Relaxed point defects in Sr3GdAl8 (R3m)

Each is one defect in a periodic cell, named by the atoms that it adds and removes. Nearby atoms may have rearranged, and its site needn't be the most stable one. Unless it was free, the lattice is the bulk crystal's, which may come from another functional.

One interstitial H atom (Al16Gd2HSr6, net moment 0.1 μB), relaxed in r2SCAN with the lattice free:
25
Lattice="-5.7928 -0.0093 0.0086 -0.0164 -9.9531 0.0201 8.6619 -8.2993 9.4683" pbc="T T T"
Al -2.922 -9.913 1.727
Al -1.503 -7.458 1.727
Al 1.429 -7.443 1.731
Al -0.014 -4.931 1.692
Al -1.438 -2.473 1.692
Al 1.451 -2.454 1.653
Sr 2.857 -4.948 3.526
Sr -0.034 -9.923 3.552
Al 0.03 -13.195 4.022
Al 2.862 -8.261 4.133
Sr 2.862 -11.602 4.723
Sr -0.053 -6.569 4.737
H -1.203 -14.168 4.926
Al 1.408 -14.076 6.605
Al 5.756 -11.608 6.556
Al 1.405 -9.11 6.565
Al 4.3 -9.092 6.559
Al 2.839 -6.638 6.572
Al 4.251 -14.109 6.704
Gd 5.725 -16.576 8.304
Gd 2.864 -11.607 8.273
Al 2.807 -14.939 8.926
Al 5.754 -9.941 8.855
Sr 8.63 -18.232 9.482
Sr 5.748 -13.26 9.473
